Relaxed structures from a DFT study of an O vacancy near the interface of amorphous Al2O3 on amorphous InGaZnO4

They can include metastable forms and reference structures, such as a clean host or a free molecule. Learned potentials proposed many of the starting structures, and made any amorphous part.

A periodic cell (Al52Ga20In20O157Zn20, charge +2), relaxed in r2SCAN:
269
Lattice="11 0 0 0 11 0 0 0 25.6374" pbc="T T T"
Ga 8.32 3.736 0.346
O 7.624 9.467 0.288
O 0.31 9.921 0.296
In 2.614 3.941 0.509
Zn 6.941 0.243 0.6
Zn 3.587 0.526 0.646
O 5.762 7.178 0.725
Ga 5.74 5.287 1.119
In 10.983 6.134 1.139
In 3.609 7.489 1.095
O 1.421 7.707 1.147
In 9.456 9.07 1.14
O 5.925 3.209 1.218
O 9.019 5.292 1.169
O 3.884 5.368 1.361
O 3.146 2.185 1.633
O 9.086 2.623 1.646
O 3.414 9.787 1.555
Zn 10.992 2.883 1.667
O 0.475 0.974 1.818
Zn 1.545 9.625 1.853
O 0.961 4.464 2.188
O 5.869 0.268 2.278
Ga 5.873 2.064 2.596
O 9.752 7.498 2.632
O 8.954 10.514 2.64
O 6.472 5.495 2.934
Zn 8.582 5.74 3.049
O 4.36 7.714 3.112
Ga 10.517 0.276 3.212
Ga 2.898 1.96 3.414
In 4.493 9.877 3.37
Zn 8.846 2.777 3.534
O 0.568 9.701 3.573
O 1.237 6.727 3.761
O 7.182 1.961 3.93
O 4.649 2.629 3.918
Ga 1.48 4.868 3.922
Zn 5.097 4.618 4.047
Ga 10.907 7.958 4.017
O 3.092 0.287 4.12
In 6.172 7.276 4.231
O 6.244 9.308 4.321
In 7.57 10.858 4.276
O 1.726 2.964 4.375
O 9.39 4.405 4.363
Zn 3.039 7.124 4.387
O 10.146 1.416 4.62
O 3.307 5.14 4.598
Zn 1.863 10.105 5.031
O 8.024 6.797 5.111
O 3.139 8.75 5.395
Ga 5.676 2.238 5.52
Zn 10.987 3.035 5.526
O 6.244 4.019 5.653
O 8.885 10.1 5.745
O 0.873 4.866 5.813
O 10.826 8.099 5.857
O 6.382 0.645 5.974
O 5.159 6.689 6.01
In 8.324 4.862 6.086
In 2.758 3.946 6.308
O 4.034 2.215 6.633
Zn 0.356 6.42 6.74
In 8.786 8.184 6.661
O 0.998 10.691 6.717
In 9.889 0.581 6.794
O 9.541 2.766 7.038
O 1.356 2.567 7.149
In 3.989 7.932 7.148
Zn 2.491 0.949 7.159
Zn 5.649 5.267 7.207
O 9.51 6.158 7.418
O 1.853 7.476 7.706
Ga 0.86 9.098 7.683
In 6.38 10.698 7.787
O 7.176 8.749 7.921
O 4.379 9.798 7.894
O 3.999 4.496 8.032
O 7.296 4.575 8.036
O 8.368 0.446 8.327
O 10.171 8.871 8.444
Ga 4.327 2.616 8.536
In 7.951 2.596 8.573
O 5.971 1.779 8.659
In 0.159 3.113 8.75
O 3.246 1.02 9.043
O 5.014 6.876 8.954
O 10.864 1.019 9.087
Zn 8.708 5.494 9.081
O 1.899 9.596 9.341
Ga 3.786 10.203 9.621
O 9.432 3.794 9.711
Zn 1.836 7.592 9.708
In 6.438 8.204 9.776
Zn 1.468 0.463 9.923
Ga 4.33 5.344 9.93
O 1.594 3.956 9.982
Ga 9.838 7.952 10.03
O 5.687 10.279 10.111
O 8.188 7.019 10.2
In 9.332 0.189 10.276
O 4.386 3.416 10.291
O 0.186 6.801 10.392
Zn 5.991 1.367 10.6
O 7.889 1.726 10.623
O 2.964 6.451 10.716
Ga 2.769 3.03 11.157
O 9.581 9.348 11.215
O 2.066 1.383 11.489
O 3.498 9.385 11.539
In 1.058 5.293 11.629
O 5.333 5.801 11.605
In 9.133 2.939 11.764
Ga 4.257 7.381 11.846
Zn 7.49 6.328 12.001
O 5.957 8.298 12.043
O 10.119 0.928 12.161
O 5.168 1.192 12.281
O 0.001 3.526 12.335
Zn 5.209 10.247 12.307
O 8.182 4.648 12.454
O 2.743 4.205 12.554
Ga 0.826 1.252 12.835
Ga 9.81 8.977 13.039
O 8.353 7.767 13.234
Ga 2.344 9.148 13.166
Zn 4.397 4.788 13.264
O 0.566 8.303 13.295
O 3.303 7.46 13.367
O 0.334 5.632 13.572
Ga 6.007 1.989 13.669
O 7.892 2.167 13.7
O 1.57 10.774 13.708
O 5.924 3.811 13.896
Ga 6.763 8.427 13.868
Al 0.003 3.967 14.127
Al 7.749 4.105 14.073
O 6.327 10.197 14.055
O 0.527 2.189 14.379
O 9.546 10.035 14.524
Al 0.601 7.012 14.553
In 9.384 1.141 14.88
O 9.369 3.799 14.918
O 7.437 5.639 15.004
O 3.108 9.27 14.99
O 4.139 5.704 15.182
Al 3.64 7.54 15.237
O 5.712 7.63 15.226
O 5.394 1.47 15.364
Al 1.929 10.479 15.492
O 1.985 6.763 15.56
O 10.212 7.309 15.585
O 3.073 3.365 15.709
Al 6.231 10.937 15.679
O 0.739 4.244 15.844
Al 5.798 5.75 15.808
Al 2.478 5.042 15.957
Al 8.653 6.529 16.009
Al 9.827 9.045 16.039
Al 1.367 2.503 16.061
O 7.874 0.337 16.243
O 2.225 0.997 16.244
O 8.155 8.295 16.264
O 0.482 9.73 16.288
Al 4.596 2.769 16.369
O 10.49 1.916 16.611
Al 9.69 3.567 16.745
O 5.721 4.145 16.715
O 5.538 9.761 16.776
Al 6.516 8.238 16.946
O 8.904 5.19 17.173
O 3.927 7.682 17.222
O 8.01 2.853 17.29
O 6.635 6.41 17.365
Al 7.225 4.402 17.635
O 2.49 5.235 17.74
O 2.754 10.204 17.683
Al 7.886 1.179 17.814
Al 4.188 9.32 17.831
O 4.294 1.964 17.892
O 1.546 2.624 18.004
Al 1.008 9.634 18.008
Al 2.637 1.069 18.113
Al 2.721 6.885 18.293
O 10.322 3.572 18.5
O 1.374 7.988 18.485
O 10.184 9.143 18.474
O 6.463 0.544 18.63
Al 10.88 1.822 18.628
Al 1.182 4.334 18.647
O 6.759 8.523 18.707
O 0.876 0.239 18.794
O 9.308 0.858 18.794
O 0.145 5.786 18.874
Al 9.474 5.102 19.224
Al 7.217 6.817 19.172
Al 10.72 7.487 19.24
O 7.473 4.804 19.339
O 8.963 6.885 19.308
Al 5.114 1.552 19.458
O 4.555 9.36 19.618
Al 9.487 10.318 19.64
Al 6.38 9.991 19.796
O 3.338 0.931 19.864
O 3.451 6.748 19.903
O 1.909 4.255 20.329
O 0.472 1.946 20.418
O 6.005 2.836 20.442
O 5.95 6.423 20.362
O 8.001 10.181 20.499
Al 0.989 0.221 20.695
Al 4.836 7.79 20.734
Al 6.162 4.657 20.815
O 2.096 9.783 20.847
O 5.566 0.388 20.867
O 9.783 4.761 20.944
Al 3.772 10.524 20.925
O 0.135 7.522 20.973
Al 2.96 5.502 21.055
O 10.467 10.374 21.062
Al 1.314 3.014 21.476
O 6.192 8.814 21.455
O 4.39 4.61 21.648
Al 6.615 1.689 21.82
Al 0.059 5.832 21.809
Al 1.682 8.199 21.776
O 3.62 8.204 22.021
O 1.821 6.289 22.149
Al 7.604 9.628 22.131
O 8.295 2.363 22.259
O 7.215 4.88 22.318
Al 8.907 4.218 22.403
O 1.011 0.503 22.511
O 2.711 2.484 22.514
O 0.419 3.965 22.636
O 3.876 10.936 22.749
Al 4.162 3.402 22.933
Al 10.627 10.264 22.863
O 6.991 0.115 22.993
O 9.073 9.096 22.991
O 5.641 2.447 23.125
O 9.811 5.977 23.101
Al 2.48 0.868 23.301
O 0.783 8.881 23.288
Al 6.614 5.762 23.745
O 5.052 6.429 23.675
Al 4.171 7.898 23.653
Al 5.36 10.815 23.723
Al 9.298 7.493 23.787
Al 8.747 1.743 23.877
O 10.032 0.538 24.2
O 9.337 3.559 24.237
O 7.61 7.17 24.232
Al 0.132 3.918 24.341
O 5.394 9.118 24.275
O 4.096 3.488 24.708
O 2.853 8.046 24.783
O 2.159 0.536 24.963
Al 5.749 2.657 25.023
Al 1.074 8.413 25.028
O 6.731 4.604 25.133
O 5.218 0.821 25.195
O 7.534 1.95 25.18
O 1.04 5.133 25.216
Al 6.591 8.22 25.247
O 10.287 7.68 25.263
O 0.59 2.57 25.389
Al 0.468 0.74 25.54

A periodic cell (Al52Ga20In20O157Zn20, charge +2), relaxed in HSE06:
269
Lattice="11 0 0 0 11 0 0 0 25.6374" pbc="T T T"
O 7.588 9.473 0.249
Ga 8.291 3.729 0.311
O 0.252 9.919 0.253
In 2.591 3.959 0.503
Zn 6.882 0.229 0.615
O 5.719 7.189 0.641
Zn 3.548 0.548 0.652
In 3.596 7.526 1.029
Ga 5.699 5.312 1.085
O 9.019 5.291 1.068
In 10.976 6.134 1.116
O 1.402 7.713 1.102
In 9.408 9.07 1.093
O 5.881 3.223 1.197
O 3.849 5.406 1.308
O 3.077 2.209 1.627
Zn 10.954 2.887 1.618
O 3.356 9.8 1.554
O 9.044 2.662 1.651
O 0.39 0.966 1.755
Zn 1.484 9.642 1.81
O 0.927 4.456 2.168
O 5.789 0.278 2.275
O 9.675 7.494 2.544
Ga 5.84 2.075 2.571
O 8.85 10.507 2.605
O 6.434 5.552 2.886
Zn 8.509 5.72 2.914
O 4.382 7.714 3.031
Ga 10.416 0.284 3.135
Ga 2.877 1.994 3.417
In 4.369 9.889 3.391
O 0.45 9.698 3.49
Zn 8.835 2.787 3.557
O 1.127 6.697 3.673
O 7.15 1.973 3.888
O 4.631 2.645 3.886
Ga 1.408 4.855 3.924
Ga 10.804 7.942 3.94
Zn 5.061 4.641 4.008
O 2.973 0.322 4.117
Zn 2.952 7.101 4.149
In 6.118 7.323 4.24
O 9.308 4.482 4.296
In 7.493 10.86 4.269
O 1.692 2.988 4.368
O 6.104 9.367 4.383
O 3.261 5.163 4.547
O 10.135 1.413 4.565
Zn 1.675 10.134 4.977
O 7.941 6.904 5.124
O 3.033 8.8 5.078
Ga 5.712 2.297 5.495
Zn 0.063 2.978 5.592
O 6.18 4.11 5.599
O 10.741 8.092 5.743
O 8.824 10.091 5.722
O 0.883 4.894 5.834
O 6.529 0.766 6.009
In 8.284 4.994 5.991
O 5.106 6.75 6.051
In 2.793 3.985 6.295
O 4.068 2.21 6.54
In 9.888 0.52 6.724
Zn 0.355 6.51 6.675
In 8.79 8.207 6.677
O 1.001 10.682 6.75
In 3.902 8.16 6.813
Zn 2.562 0.955 7.079
O 1.443 2.579 7.147
O 9.705 2.616 7.06
Zn 5.653 5.286 7.286
O 9.509 6.235 7.385
O 4.425 9.957 7.585
O 1.94 7.642 7.654
In 6.49 10.764 7.791
O 7.466 4.463 7.852
O 7.168 8.776 7.945
Ga 0.942 9.237 7.937
O 3.977 4.397 8.024
O 8.478 0.418 8.345
Ga 4.364 2.588 8.454
In 8.075 2.568 8.524
O 10.235 8.867 8.497
O 6.063 1.878 8.574
In 0.232 3.027 8.76
O 3.318 1.03 8.981
Zn 8.687 5.485 9.011
O 5.669 6.2 9.076
O 10.973 0.986 9.221
Ga 3.954 10.151 9.361
O 2.015 9.68 9.454
Zn 2.185 7.475 9.649
O 9.515 3.803 9.683
In 6.377 8.055 9.686
Zn 1.627 0.533 9.997
O 5.736 10.504 10.02
O 1.643 3.781 10.056
Ga 4.55 5.164 10.075
Ga 9.963 7.897 10.071
O 4.2 8.373 10.059
O 8.295 7 10.218
In 9.399 0.165 10.301
O 4.5 3.286 10.346
O 0.418 6.858 10.407
Zn 6.001 1.558 10.547
O 7.96 1.728 10.605
O 3.069 6.136 10.729
Ga 2.861 2.958 11.232
O 9.632 9.317 11.238
O 2.208 1.302 11.642
In 1.15 5.22 11.601
In 9.2 2.933 11.729
Ga 4.327 7.382 11.698
O 5.436 5.848 11.821
Zn 7.586 6.293 12.004
O 5.952 8.452 12.086
O 10.149 0.895 12.202
Zn 5.697 10.361 12.166
O 5.312 1.2 12.306
O 0.07 3.438 12.358
O 8.233 4.592 12.479
O 2.804 4.129 12.626
Ga 0.841 1.257 12.874
Ga 9.724 8.97 13.052
O 3.348 7.808 13.155
Zn 4.461 4.768 13.285
O 8.309 7.747 13.268
O 0.439 8.248 13.421
O 0.284 5.588 13.504
Ga 2.101 9.082 13.503
Ga 6.07 1.972 13.746
O 7.943 2.15 13.775
Ga 6.712 8.42 13.878
O 1.557 10.775 13.851
O 5.971 3.787 13.967
Al 0.004 3.936 14.128
Al 7.791 4.086 14.102
O 6.444 10.216 14.123
O 0.496 2.154 14.437
O 9.534 10.023 14.542
Al 0.495 6.887 14.589
In 9.41 1.113 14.922
O 9.389 3.824 14.97
O 7.441 5.634 15.028
O 4.152 5.735 15.151
O 3.014 9.206 15.165
Al 3.665 7.541 15.302
O 5.687 7.641 15.256
O 5.422 1.459 15.427
O 2.001 6.734 15.424
O 3.099 3.373 15.736
O 10.176 7.254 15.672
Al 1.931 10.486 15.699
Al 6.273 10.934 15.734
O 0.786 4.269 15.794
Al 5.808 5.733 15.806
Al 2.492 5.039 15.934
Al 9.806 9.022 16.024
Al 1.359 2.537 16.089
Al 8.591 6.523 16.097
O 7.906 0.324 16.307
O 2.229 1.05 16.306
O 8.143 8.305 16.307
Al 4.598 2.759 16.407
O 0.415 9.75 16.37
O 10.474 1.933 16.654
Al 9.628 3.545 16.785
O 5.693 4.162 16.752
O 5.51 9.759 16.792
Al 6.498 8.246 16.97
O 8.865 5.167 17.227
O 3.902 7.67 17.246
O 7.968 2.844 17.328
O 6.648 6.419 17.359
Al 7.192 4.393 17.673
O 2.443 5.269 17.716
O 2.697 10.201 17.658
Al 4.146 9.325 17.832
Al 7.874 1.175 17.861
O 4.273 1.977 17.933
O 1.526 2.662 18.029
Al 0.946 9.634 18.09
Al 2.608 1.106 18.158
Al 2.695 6.888 18.323
O 10.299 3.585 18.518
O 1.351 7.984 18.51
O 6.437 0.539 18.646
Al 10.862 1.842 18.65
O 10.178 9.148 18.584
Al 1.156 4.36 18.654
O 6.715 8.512 18.729
O 0.866 0.268 18.817
O 9.296 0.876 18.837
O 0.114 5.796 18.892
Al 9.448 5.106 19.239
Al 7.189 6.813 19.194
O 8.931 6.88 19.319
Al 10.686 7.487 19.279
O 7.428 4.809 19.365
Al 5.088 1.54 19.482
O 4.512 9.366 19.61
Al 9.457 10.34 19.685
Al 6.343 9.988 19.812
O 3.315 0.918 19.879
O 3.438 6.745 19.914
O 1.894 4.28 20.329
O 0.459 1.968 20.434
O 5.971 2.833 20.449
O 5.918 6.423 20.373
O 7.963 10.187 20.508
Al 0.955 0.245 20.724
Al 4.814 7.797 20.73
Al 6.123 4.655 20.826
O 2.038 9.79 20.836
O 5.535 0.382 20.879
Al 3.727 10.5 20.942
O 9.754 4.755 20.953
O 0.097 7.512 21
Al 2.943 5.514 21.073
O 10.427 10.417 21.097
O 6.162 8.825 21.442
Al 1.307 3.039 21.475
O 4.361 4.603 21.653
Al 6.586 1.692 21.819
Al 0.044 5.819 21.826
Al 1.64 8.21 21.778
O 3.59 8.263 21.99
Al 7.569 9.637 22.138
O 8.252 2.37 22.242
O 1.809 6.317 22.151
O 7.175 4.882 22.318
Al 8.86 4.227 22.401
O 0.985 0.511 22.528
O 2.685 2.487 22.51
O 0.436 4.011 22.627
O 3.839 10.95 22.749
Al 4.136 3.394 22.932
Al 10.59 10.274 22.879
O 6.971 0.13 22.991
O 9.039 9.097 22.984
O 5.603 2.428 23.124
O 9.78 5.969 23.098
Al 2.45 0.88 23.31
O 0.747 8.891 23.276
O 5.026 6.476 23.602
Al 4.146 7.943 23.617
Al 6.57 5.78 23.73
Al 5.332 10.856 23.709
Al 9.273 7.491 23.768
Al 8.701 1.746 23.854
O 9.981 0.542 24.18
O 9.31 3.556 24.193
O 7.58 7.183 24.193
O 5.37 9.152 24.238
Al 0.1 3.928 24.322
O 4.066 3.495 24.697
O 2.827 8.079 24.744
O 2.123 0.541 24.964
Al 5.718 2.668 25.022
Al 1.038 8.419 25.006
O 6.687 4.621 25.113
O 5.186 0.834 25.194
O 7.504 1.97 25.168
O 1.022 5.12 25.206
O 10.263 7.679 25.234
Al 6.562 8.238 25.193
O 0.539 2.566 25.343
Al 0.42 0.746 25.508

A periodic cell (Al52Ga20In20O157Zn20, charge +2), relaxed in HSE06:
269
Lattice="11 0 0 0 11 0 0 0 25.6374" pbc="T T T"
O 7.566 9.479 0.228
O 0.245 9.915 0.23
Ga 8.301 3.759 0.293
In 2.587 3.967 0.501
Zn 6.898 0.241 0.647
O 5.679 7.213 0.632
Zn 3.52 0.566 0.661
In 9.395 9.081 1.042
Ga 5.686 5.331 1.052
O 8.985 5.331 1.062
In 10.953 6.138 1.123
In 3.568 7.535 1.067
O 1.384 7.723 1.116
O 5.835 3.243 1.164
O 3.836 5.41 1.314
O 9.084 2.69 1.608
Zn 10.995 2.9 1.607
O 3.325 9.856 1.623
O 0.392 0.965 1.725
O 3.051 2.216 1.655
Zn 1.447 9.657 1.811
O 0.922 4.491 2.184
O 5.832 0.305 2.352
O 9.654 7.539 2.512
O 8.807 10.567 2.5
Ga 5.806 2.131 2.554
O 6.387 5.598 2.844
Zn 8.45 5.804 2.902
Ga 10.372 0.305 3.079
O 4.291 7.737 3.074
Ga 2.846 2.032 3.454
Zn 8.862 2.876 3.506
O 0.413 9.737 3.496
In 4.264 9.915 3.491
O 1.073 6.732 3.725
O 7.154 2.112 3.819
O 4.603 2.702 3.872
Zn 4.982 4.709 3.933
Ga 10.745 7.984 3.933
Ga 1.357 4.894 3.966
In 7.375 10.935 4.111
O 2.923 0.395 4.253
O 9.33 4.567 4.251
Zn 2.887 7.142 4.261
In 6.026 7.356 4.25
O 1.651 3.04 4.374
O 6.019 9.414 4.445
O 10.128 1.459 4.495
O 3.222 5.211 4.595
O 7.897 6.93 4.998
Zn 1.585 10.155 5.043
O 2.975 8.843 5.152
Ga 5.748 2.457 5.454
O 6.166 4.272 5.516
O 8.718 10.103 5.531
Zn 0.149 2.981 5.664
O 10.628 8.153 5.73
O 6.604 0.934 5.922
O 0.871 4.946 5.916
In 8.273 5.04 5.927
O 5.095 6.865 6.117
In 2.804 4.095 6.395
In 9.806 0.541 6.481
In 8.645 8.248 6.53
O 4.17 2.394 6.569
Zn 0.278 6.592 6.701
O 0.878 10.749 6.782
In 3.92 8.32 6.915
Zn 2.771 0.962 6.98
O 9.791 2.595 7.054
O 1.542 2.574 7.189
Zn 5.683 5.372 7.285
O 4.261 10.41 7.285
O 9.383 6.357 7.368
O 1.748 7.733 7.64
In 6.432 10.854 7.622
O 7.48 4.402 7.745
O 7.098 8.876 7.845
Ga 0.878 9.352 8.011
O 4.043 4.519 8.1
O 8.471 0.435 8.155
In 8.128 2.556 8.501
Ga 4.41 2.666 8.504
O 6.097 1.869 8.624
O 10.199 9.106 8.742
In 0.241 3.033 8.777
O 3.323 1.156 9.029
Zn 8.562 5.513 8.99
O 4.239 8.346 9.021
Ga 3.934 10.261 9.143
O 5.992 6.083 9.211
Zn 2.265 7.511 9.543
O 2.062 9.765 9.479
O 10.956 1.128 9.58
In 6.31 8.099 9.589
O 9.456 3.807 9.652
O 1.65 3.908 10.021
O 5.635 10.407 9.996
In 9.378 10.918 10
Zn 1.683 0.59 10.071
Ga 4.673 5.185 10.096
O 8.338 7.053 10.237
Ga 9.999 7.913 10.193
O 4.518 3.334 10.371
O 0.503 6.921 10.441
Zn 6.09 1.436 10.544
O 8.072 1.496 10.589
O 3.301 6.363 10.665
Ga 2.841 3.04 11.197
O 9.703 9.366 11.358
In 1.046 5.25 11.609
O 2.222 1.397 11.706
In 9.202 2.775 11.758
O 5.507 5.731 11.96
Zn 7.613 6.204 11.958
Ga 4.365 7.167 11.961
O 5.755 8.433 11.979
Zn 5.548 10.344 12.179
O 5.286 1.202 12.265
O 10.988 3.536 12.306
O 8.176 4.473 12.428
O 2.789 4.298 12.518
O 10.142 0.98 12.8
Ga 0.951 1.261 13.027
O 8.24 7.74 13.193
Ga 9.704 8.961 13.158
O 3.3 7.691 13.294
Zn 4.388 4.683 13.408
O 0.426 8.22 13.511
O 0.371 5.593 13.599
Ga 2.084 9.026 13.6
Ga 5.985 1.969 13.745
O 7.825 2.129 13.774
Ga 6.678 8.38 13.857
O 1.639 10.751 13.915
O 5.915 3.773 14.062
Al 0.058 3.937 14.114
Al 7.785 4.024 14.083
O 6.357 10.163 14.072
O 1.006 2.455 14.366
Al 0.496 6.878 14.709
O 9.492 9.908 14.68
In 9.338 1.032 14.825
O 9.428 3.737 14.885
O 7.471 5.577 15.025
O 4.141 5.708 15.225
O 5.688 7.593 15.236
O 3.071 9.183 15.213
O 5.338 1.406 15.41
Al 3.676 7.504 15.36
O 1.996 6.739 15.56
Al 6.221 10.895 15.696
O 3.11 3.41 15.815
Al 5.83 5.65 15.801
O 10.169 7.211 15.775
Al 2.001 10.468 15.758
O 0.702 4.283 15.995
Al 2.462 5.043 16.041
Al 1.425 2.536 16.102
Al 8.562 6.489 16.15
Al 9.823 8.977 16.193
O 7.843 0.295 16.255
O 2.301 1.04 16.339
O 8.128 8.267 16.338
Al 4.601 2.731 16.433
O 0.489 9.694 16.377
O 10.543 1.867 16.497
Al 9.758 3.523 16.701
O 5.729 4.101 16.778
O 5.509 9.723 16.785
Al 6.487 8.206 16.967
O 8.891 5.095 17.213
O 8.042 2.778 17.272
O 6.675 6.381 17.335
O 3.939 7.639 17.296
Al 7.252 4.29 17.656
O 2.73 10.173 17.688
Al 7.88 1.125 17.81
O 2.488 5.239 17.808
Al 4.179 9.297 17.863
O 4.298 1.952 17.962
O 1.541 2.608 18.057
Al 0.989 9.594 18.09
Al 2.641 1.082 18.182
Al 2.72 6.87 18.368
O 10.314 3.511 18.494
O 1.358 7.95 18.543
O 10.15 9.096 18.473
Al 10.881 1.79 18.641
Al 1.151 4.316 18.648
O 6.459 0.505 18.652
O 6.7 8.468 18.729
O 0.872 0.216 18.822
O 9.32 0.807 18.764
O 0.106 5.746 18.87
Al 9.448 5.045 19.205
Al 7.186 6.761 19.168
Al 10.681 7.43 19.249
O 7.436 4.753 19.345
O 8.929 6.835 19.281
Al 5.112 1.501 19.498
O 4.529 9.339 19.636
Al 9.466 10.288 19.642
Al 6.358 9.952 19.814
O 3.331 0.883 19.901
O 3.447 6.733 19.96
O 1.873 4.257 20.341
O 0.45 1.923 20.434
O 5.928 6.382 20.363
O 5.98 2.8 20.463
O 7.985 10.149 20.496
Al 0.961 0.205 20.715
Al 6.128 4.619 20.815
Al 4.835 7.762 20.759
O 2.044 9.757 20.831
O 5.56 0.346 20.891
O 9.751 4.723 20.932
O 0.091 7.482 20.973
Al 3.736 10.457 20.96
Al 2.936 5.479 21.084
O 10.44 10.354 21.059
Al 1.286 3.01 21.473
O 6.188 8.787 21.452
O 4.359 4.568 21.653
Al 6.594 1.665 21.827
Al 0.036 5.795 21.803
Al 1.639 8.181 21.765
O 3.597 8.27 22.001
Al 7.578 9.623 22.136
O 8.252 2.356 22.248
O 1.801 6.3 22.151
O 7.173 4.861 22.309
Al 8.862 4.212 22.391
O 0.977 0.471 22.52
O 2.666 2.463 22.508
O 0.419 3.992 22.621
O 3.844 10.944 22.757
Al 4.125 3.359 22.925
Al 10.589 10.244 22.859
O 6.983 0.114 23.001
O 9.048 9.085 22.981
O 5.588 2.384 23.131
O 9.768 5.953 23.074
Al 2.44 0.856 23.301
O 0.747 8.862 23.263
O 5.025 6.481 23.581
Al 4.138 7.946 23.631
Al 6.567 5.78 23.707
Al 5.336 10.864 23.724
Al 9.271 7.473 23.755
Al 8.695 1.737 23.863
O 9.98 0.535 24.169
O 9.309 3.553 24.195
O 7.573 7.182 24.186
O 5.358 9.157 24.234
Al 0.1 3.927 24.317
O 4.053 3.485 24.688
O 2.825 8.081 24.767
O 2.12 0.527 24.957
Al 5.708 2.658 25.02
Al 1.033 8.409 25.001
O 6.685 4.634 25.099
O 5.185 0.823 25.229
O 7.495 1.974 25.173
O 1.006 5.124 25.211
O 10.263 7.667 25.217
Al 6.545 8.239 25.18
O 0.561 2.567 25.326
Al 0.414 0.745 25.487
